Relaxed structures from a DFT study of gaseous MoCl2; name: molybdenum dichloride

They can include metastable forms and fragments. An ion may have rearranged or come apart. Learned potentials proposed many of the starting structures.

The neutral form of MoCl2 (2 Cl and 1 Mo atoms, quintet), relaxed in ωB97X-D3(BJ):
3
pbc="F F F"
Mo 0.199 -0.452 0.378
Cl 1.793 1.049 -0.203
Cl -1.992 -0.596 -0.175

The cation of MoCl2 (2 Cl and 1 Mo atoms, charge +1, quartet), relaxed in ωB97X-D3(BJ):
3
pbc="F F F"
Mo 0.188 -0.417 0.419
Cl 1.679 1.012 -0.207
Cl -1.867 -0.596 -0.212

The anion of MoCl2 (2 Cl and 1 Mo atoms, charge -1, sextet), relaxed in ωB97X-D3(BJ):
3
pbc="F F F"
Mo -0.003 0.008 0.006
Cl 2.267 0.877 0.097
Cl -2.264 -0.884 -0.103
